Relaxed structures: Pm-3m ErMg(100) on Fddd TiSi2(111)

8 cells of ErMg(100) on 5 of TiSi2(111), with [001] along [2-1-1]; the film is strained by +1.9% and −1.9% in the plane and +0.1% along its normal. The learned potential PET-MAD placed the film on the substrate, for up to three pairs of terminations. DFT then relaxed up to 6 Å on each side of the interface, with the rest of the substrate held and the rest of the film rigid, and the same atoms of each slab alone.

The interface (32 Er, 32 Mg, 80 Si and 40 Ti atoms), relaxed in r2SCAN+rVV10:
184
Lattice="5.956 4.729 0 -11.8704 9.4581 0 0 0 43.2" pbc="T T F"
Si -1.162 3.969 7.059
Si 3.594 3.969 7.059
Si -9.476 8.698 7.059
Si -4.719 8.698 7.059
Si 0.037 8.698 7.059
Si 0.135 2.034 7.637
Si -8.179 6.763 7.637
Si -3.422 6.763 7.637
Si 1.334 6.763 7.637
Si -6.979 11.492 7.637
Ti -3.495 4.309 7.982
Ti 1.262 4.31 7.982
Ti -7.052 9.039 7.982
Ti -2.296 9.039 7.982
Ti -5.852 13.768 7.982
Ti -5.877 6.267 8.782
Ti -1.121 6.267 8.782
Ti 3.636 6.267 8.782
Ti -9.434 10.996 8.782
Ti -4.678 10.996 8.782
Si -1.075 3.755 9.394
Si 3.681 3.755 9.394
Si -9.389 8.484 9.394
Si -4.632 8.484 9.394
Si 0.124 8.484 9.394
Si 0.089 0.939 10.124
Si -3.468 5.668 10.124
Si 1.288 5.668 10.124
Si -7.025 10.397 10.124
Si -2.269 10.397 10.124
Si -3.538 3.168 10.396
Si 1.218 3.168 10.396
Si -7.095 7.897 10.396
Si -2.339 7.897 10.396
Si -5.896 12.626 10.396
Si -5.939 5.143 11.37
Si -1.183 5.144 11.37
Si 3.573 5.144 11.37
Si -9.496 9.873 11.37
Si -4.74 9.873 11.37
Ti -1.125 2.582 11.68
Ti -4.682 7.311 11.68
Ti 0.074 7.311 11.68
Ti -8.239 12.04 11.68
Ti -3.483 12.04 11.68
Ti -3.515 4.511 12.587
Ti 1.241 4.511 12.587
Ti -7.072 9.24 12.587
Ti -2.316 9.24 12.587
Ti -5.873 13.969 12.587
Si 1.262 1.989 12.911
Si -7.052 6.718 12.911
Si -2.295 6.718 12.911
Si 2.461 6.718 12.911
Si -5.852 11.447 12.911
Si -1.116 3.903 13.84
Si 3.64 3.903 13.84
Si -9.43 8.632 13.84
Si -4.673 8.632 13.84
Si 0.083 8.632 13.84
Si -1.179 1.402 14.121
Si -4.736 6.131 14.121
Si 0.021 6.131 14.121
Si -8.293 10.86 14.121
Si -3.536 10.86 14.121
Si -3.557 3.315 15.05
Si 1.2 3.315 15.05
Si -7.114 8.044 15.05
Si -2.357 8.044 15.05
Si -5.914 12.773 15.05
Ti -2.337 5.522 15.374
Ti 2.42 5.522 15.374
Ti -10.65 10.251 15.374
Ti -5.894 10.251 15.374
Ti -1.137 10.251 15.374
Ti -1.17 2.708 16.297
Ti -4.709 7.433 16.321
Ti 0.035 7.448 16.309
Ti -8.288 12.158 16.288
Ti -3.527 12.164 16.303
Si 0.076 4.911 16.602
Si 4.814 4.896 16.606
Si -4.692 4.933 16.691
Si -8.239 9.634 16.652
Si -3.499 9.661 16.682
Si -7.032 6.883 17.523
Si -5.879 11.578 17.547
Si 1.237 2.085 17.565
Si -2.29 6.886 17.58
Si 2.433 6.858 17.593
Si -2.38 4.332 17.828
Si 2.383 4.309 17.832
Si -10.677 9.026 17.845
Si -5.902 9.051 17.836
Si -1.178 9.079 17.822
Si -1.174 1.472 18.666
Si 0.043 6.234 18.692
Si -8.401 11.021 18.714
Si -3.632 11.037 18.887
Si -4.71 6.261 18.958
Ti 0.035 3.701 19.116
Ti -8.274 8.503 19.157
Ti -3.529 8.52 19.217
Ti -7.093 13.191 19.185
Ti 1.267 8.42 19.407
Ti -2.191 5.65 19.928
Ti -7.151 5.828 19.856
Ti -6.038 10.425 19.89
Ti 2.431 5.509 19.965
Ti -10.671 10.262 19.965
Si -2.267 3.068 20.241
Si -1.287 8.085 20.32
Si -5.822 7.885 20.524
Si -4.742 12.484 20.637
Si 2.283 3.083 20.713
Si -1.06 1.218 21.243
Si -8.161 10.495 21.218
Si 0.113 6.477 21.286
Si -2.615 9.663 21.655
Si -3.268 4.453 21.839
Er -0.336 3.924 22.312
Er -8.152 7.76 22.277
Er -7.159 12.888 22.403
Er -5.872 4.697 22.574
Er -2.791 7.058 22.642
Er -5.176 9.896 22.621
Er 2.491 6.536 22.74
Er -10.399 10.521 22.887
Mg -3.138 4.383 24.546
Mg -0.2 6.637 24.477
Mg -2.502 9.766 24.486
Mg -7.698 10.259 24.533
Mg -1.046 1.365 24.621
Mg 2.065 3.773 24.565
Mg -5.52 7.303 24.56
Mg -4.673 12.533 24.585
Er -0.579 4.036 26.381
Er -2.826 7.038 26.394
Er -8.044 7.604 26.422
Er 0.126 9.346 26.38
Er -5.075 9.935 26.438
Er -7.258 12.885 26.4
Er 2.355 6.423 26.471
Er -10.266 10.535 26.467
Mg -0.99 1.381 28.277
Mg 1.988 3.746 28.277
Mg -3.213 4.337 28.277
Mg -0.235 6.701 28.277
Mg -5.436 7.293 28.277
Mg -2.458 9.657 28.277
Mg -7.659 10.248 28.277
Mg -4.681 12.613 28.277
Er -0.612 4.041 30.153
Er -5.814 4.632 30.153
Er 2.366 6.406 30.153
Er -2.836 6.997 30.153
Er -8.037 7.588 30.153
Er -5.059 9.953 30.153
Er -10.26 10.544 30.153
Er -7.282 12.908 30.153
Mg -0.987 1.381 32.056
Mg 1.991 3.746 32.056
Mg -3.211 4.337 32.056
Mg -0.233 6.701 32.056
Mg -5.434 7.293 32.056
Mg -2.456 9.657 32.056
Mg -7.657 10.248 32.056
Mg -4.679 12.613 32.056
Er -0.611 4.04 33.999
Er -5.812 4.631 33.999
Er 2.367 6.404 33.999
Er -2.835 6.996 33.999
Er -8.036 7.587 33.999
Er -5.058 9.951 33.999
Er -10.259 10.542 33.999
Er -7.281 12.907 33.999
Mg -0.987 1.379 35.983
Mg 1.991 3.744 35.983
Mg -3.21 4.335 35.983
Mg -0.232 6.7 35.983
Mg -5.433 7.291 35.983
Mg -2.455 9.655 35.983
Mg -7.656 10.246 35.983
Mg -4.678 12.611 35.983

The strained slab of Pm-3m ErMg(100) alone (32 Er and 32 Mg atoms), relaxed in r2SCAN+rVV10:
64
Lattice="5.956 4.729 0 -11.8704 9.4581 0 0 0 26.88" pbc="T T F"
Er -0.596 4.058 6.892
Er -5.797 4.649 6.892
Er 2.382 6.423 6.892
Er -2.819 7.014 6.892
Er -8.02 7.605 6.892
Er -5.042 9.97 6.892
Er -10.243 10.561 6.892
Er -7.265 12.925 6.892
Mg -0.973 1.398 8.685
Mg 2.005 3.763 8.685
Mg -3.196 4.354 8.685
Mg -0.218 6.718 8.685
Mg -5.419 7.309 8.685
Mg -2.441 9.674 8.685
Mg -7.643 10.265 8.685
Mg -4.665 12.63 8.685
Er -0.596 4.058 10.556
Er -5.797 4.649 10.556
Er 2.382 6.423 10.556
Er -2.819 7.014 10.556
Er -8.02 7.605 10.556
Er -5.042 9.97 10.556
Er -10.243 10.561 10.556
Er -7.265 12.925 10.556
Mg -0.973 1.398 12.453
Mg 2.005 3.763 12.453
Mg -3.196 4.354 12.453
Mg -0.218 6.719 12.453
Mg -5.419 7.31 12.453
Mg -2.441 9.674 12.453
Mg -7.643 10.265 12.453
Mg -4.665 12.63 12.453
Er -0.596 4.058 14.328
Er -5.797 4.649 14.328
Er 2.382 6.423 14.328
Er -2.819 7.014 14.328
Er -8.02 7.605 14.328
Er -5.042 9.97 14.328
Er -10.243 10.561 14.328
Er -7.265 12.925 14.328
Mg -0.971 1.398 16.231
Mg 2.007 3.763 16.231
Mg -3.194 4.354 16.231
Mg -0.216 6.719 16.231
Mg -5.417 7.31 16.231
Mg -2.439 9.674 16.231
Mg -7.64 10.265 16.231
Mg -4.662 12.63 16.231
Er -0.595 4.057 18.174
Er -5.796 4.648 18.174
Er 2.383 6.421 18.174
Er -2.818 7.013 18.174
Er -8.019 7.604 18.174
Er -5.041 9.968 18.174
Er -10.242 10.559 18.174
Er -7.264 12.924 18.174
Mg -0.97 1.397 20.158
Mg 2.008 3.761 20.158
Mg -3.193 4.352 20.158
Mg -0.215 6.717 20.158
Mg -5.416 7.308 20.158
Mg -2.438 9.672 20.158
Mg -7.639 10.264 20.158
Mg -4.661 12.628 20.158

The interface (32 Er, 32 Mg, 80 Si and 40 Ti atoms), relaxed in r2SCAN+rVV10:
184
Lattice="5.956 4.729 0 -11.8704 9.4581 0 0 0 43.2" pbc="T T F"
Si -1.162 3.969 7.381
Si 3.594 3.969 7.381
Si -9.476 8.698 7.381
Si -4.719 8.698 7.381
Si 0.037 8.698 7.381
Si 0.135 2.034 7.959
Si -8.179 6.763 7.959
Si -3.422 6.763 7.959
Si 1.334 6.763 7.959
Si -6.979 11.492 7.959
Ti -3.495 4.309 8.304
Ti 1.262 4.31 8.304
Ti -7.052 9.039 8.304
Ti -2.296 9.039 8.304
Ti -5.852 13.768 8.304
Ti -5.877 6.267 9.104
Ti -1.121 6.267 9.104
Ti 3.636 6.267 9.104
Ti -9.434 10.996 9.104
Ti -4.678 10.996 9.104
Si -1.075 3.755 9.716
Si 3.681 3.755 9.716
Si -9.389 8.484 9.716
Si -4.632 8.484 9.716
Si 0.124 8.484 9.716
Si 0.089 0.939 10.446
Si -3.468 5.668 10.446
Si 1.288 5.668 10.446
Si -7.025 10.397 10.446
Si -2.269 10.397 10.446
Si -3.538 3.168 10.718
Si 1.218 3.168 10.718
Si -7.095 7.897 10.718
Si -2.339 7.897 10.718
Si -5.896 12.626 10.718
Si -5.939 5.143 11.692
Si -1.183 5.144 11.692
Si 3.573 5.144 11.692
Si -9.496 9.873 11.692
Si -4.74 9.873 11.692
Ti -1.125 2.582 12.002
Ti -4.682 7.311 12.002
Ti 0.074 7.311 12.002
Ti -8.239 12.04 12.002
Ti -3.483 12.04 12.002
Ti -3.515 4.511 12.909
Ti 1.241 4.511 12.909
Ti -7.072 9.24 12.909
Ti -2.316 9.24 12.909
Ti -5.873 13.969 12.909
Si 1.262 1.989 13.233
Si -7.052 6.718 13.233
Si -2.295 6.718 13.233
Si 2.461 6.718 13.233
Si -5.852 11.447 13.233
Si -1.116 3.903 14.162
Si 3.64 3.903 14.162
Si -9.43 8.632 14.162
Si -4.673 8.632 14.162
Si 0.083 8.632 14.162
Si -1.179 1.402 14.443
Si -4.736 6.131 14.443
Si 0.021 6.131 14.443
Si -8.293 10.86 14.443
Si -3.536 10.86 14.443
Si -3.557 3.315 15.372
Si 1.2 3.315 15.372
Si -7.114 8.044 15.372
Si -2.357 8.044 15.372
Si -5.914 12.773 15.372
Ti -2.337 5.522 15.696
Ti 2.42 5.522 15.696
Ti -10.65 10.251 15.696
Ti -5.894 10.251 15.696
Ti -1.137 10.251 15.696
Ti -1.168 2.701 16.616
Ti -4.723 7.449 16.616
Ti 0.029 7.444 16.611
Ti -8.28 12.161 16.63
Ti -3.518 12.173 16.638
Si -4.702 4.916 16.902
Si 0.054 4.915 16.922
Si 4.811 4.913 16.963
Si -8.246 9.641 16.963
Si -3.482 9.644 16.962
Si 1.206 2.111 17.887
Si 2.423 6.837 17.871
Si -7.055 6.865 17.912
Si -2.301 6.853 17.89
Si -5.863 11.585 17.906
Si -2.393 4.305 18.111
Si 2.357 4.307 18.125
Si -5.936 9.103 18.134
Si -1.186 9.065 18.146
Si -10.705 9.068 18.178
Si -4.679 6.221 18.98
Si -0.002 6.239 19.018
Si -1.229 1.497 19.102
Si -8.363 10.995 19.056
Si -3.495 10.981 19.082
Ti -0.044 3.744 19.43
Ti 1.18 8.47 19.418
Ti -8.302 8.516 19.534
Ti -7.119 13.163 19.503
Ti -3.514 8.463 19.578
Ti 2.326 5.556 20.243
Ti 1.119 0.914 20.348
Ti -2.327 5.488 20.256
Ti -1.031 10.269 20.33
Si -5.945 7.854 20.38
Ti -5.853 10.349 20.362
Si -2.52 3.025 20.61
Si -1.177 7.777 20.633
Si 2.287 3.103 20.654
Si -4.631 12.546 20.663
Si 0.058 5.726 21.514
Si -4.601 6.128 21.483
Si -8.161 10.571 21.532
Si 4.717 5.323 21.558
Si -3.278 10.464 21.573
Mg -0.411 3.186 22.372
Mg 0.803 8.415 22.441
Mg -7.497 7.457 22.523
Mg -6.491 12.359 22.512
Mg -4.798 8.791 22.703
Mg -2.345 6.523 22.831
Mg 2.715 6.178 22.901
Mg -9.968 9.431 22.905
Er 2.51 3.056 23.76
Er -1.897 9.224 24.156
Er -4.165 11.578 24.348
Er -0.614 0.763 24.41
Er -7.233 9.77 24.446
Er 0.177 5.946 24.479
Er -5.01 6.418 24.472
Er -2.695 3.821 24.671
Mg 0.004 3.315 26.236
Mg 2.788 5.657 26.209
Mg -2.36 6.528 26.239
Mg -4.577 9.133 26.231
Mg -9.848 9.855 26.163
Mg -6.846 12.322 26.205
Mg -7.568 6.98 26.256
Mg 0.523 8.604 26.304
Er -0.526 0.707 28.116
Er 2.452 3.071 28.116
Er -2.749 3.662 28.116
Er 0.229 6.027 28.116
Er -4.972 6.618 28.116
Er -1.994 8.982 28.116
Er -7.195 9.574 28.116
Er -4.217 11.938 28.116
Mg -0.148 3.367 29.992
Mg 2.83 5.731 29.992
Mg -2.371 6.322 29.992
Mg -7.573 6.913 29.992
Mg 0.607 8.687 29.992
Mg -4.595 9.278 29.992
Mg -9.796 9.869 29.992
Mg -6.818 12.234 29.992
Er -0.529 0.707 31.926
Er 2.449 3.071 31.926
Er -2.752 3.662 31.926
Er 0.226 6.027 31.926
Er -4.975 6.618 31.926
Er -1.997 8.982 31.926
Er -7.198 9.573 31.926
Er -4.22 11.938 31.926
Mg -0.147 3.369 33.851
Mg 2.831 5.734 33.851
Mg -2.37 6.325 33.851
Mg -7.571 6.916 33.851
Mg 0.608 8.689 33.851
Mg -4.593 9.28 33.851
Mg -9.794 9.872 33.851
Mg -6.816 12.236 33.851
Er -0.524 0.706 35.721
Er 2.454 3.07 35.721
Er -2.747 3.661 35.721
Er 0.231 6.026 35.721
Er -4.971 6.617 35.721
Er -1.993 8.982 35.721
Er -7.194 9.573 35.721
Er -4.216 11.937 35.721

The strained slab of Pm-3m ErMg(100) alone (32 Er and 32 Mg atoms), relaxed in r2SCAN+rVV10:
64
Lattice="5.956 4.729 0 -11.8704 9.4581 0 0 0 26.88" pbc="T T F"
Mg -0.227 3.34 6.785
Mg 2.754 5.715 6.785
Mg -2.447 6.301 6.785
Mg -7.65 6.894 6.785
Mg 0.53 8.659 6.785
Mg -4.676 9.258 6.785
Mg -9.868 9.848 6.786
Mg -6.895 12.204 6.786
Er -0.603 0.683 8.77
Er 2.374 3.05 8.771
Er -2.825 3.64 8.771
Er 0.151 6.003 8.771
Er -5.049 6.595 8.772
Er -2.072 8.96 8.77
Er -7.272 9.55 8.774
Er -4.294 11.915 8.773
Mg -0.226 3.343 10.682
Mg 2.752 5.709 10.681
Mg -2.449 6.301 10.682
Mg -7.65 6.89 10.682
Mg 0.528 8.664 10.681
Mg -4.671 9.255 10.682
Mg -9.874 9.847 10.682
Mg -6.896 12.212 10.682
Er -0.604 0.684 12.556
Er 2.374 3.049 12.556
Er -2.827 3.64 12.556
Er 0.151 6.004 12.556
Er -5.05 6.595 12.556
Er -2.072 8.96 12.556
Er -7.274 9.551 12.556
Er -4.296 11.915 12.556
Mg -0.227 3.344 14.431
Mg 2.751 5.709 14.431
Mg -2.45 6.3 14.431
Mg -7.651 6.891 14.431
Mg 0.528 8.664 14.431
Mg -4.673 9.255 14.431
Mg -9.874 9.847 14.431
Mg -6.896 12.211 14.431
Er -0.608 0.684 16.365
Er 2.37 3.049 16.365
Er -2.83 3.64 16.365
Er 0.147 6.004 16.365
Er -5.054 6.595 16.365
Er -2.076 8.96 16.365
Er -7.277 9.551 16.365
Er -4.299 11.915 16.365
Mg -0.225 3.347 18.291
Mg 2.753 5.711 18.291
Mg -2.448 6.302 18.291
Mg -7.649 6.893 18.291
Mg 0.53 8.667 18.291
Mg -4.671 9.258 18.291
Mg -9.872 9.849 18.291
Mg -6.894 12.213 18.291
Er -0.603 0.683 20.16
Er 2.375 3.048 20.16
Er -2.826 3.639 20.16
Er 0.152 6.003 20.16
Er -5.049 6.594 20.16
Er -2.071 8.959 20.16
Er -7.272 9.55 20.16
Er -4.294 11.915 20.16
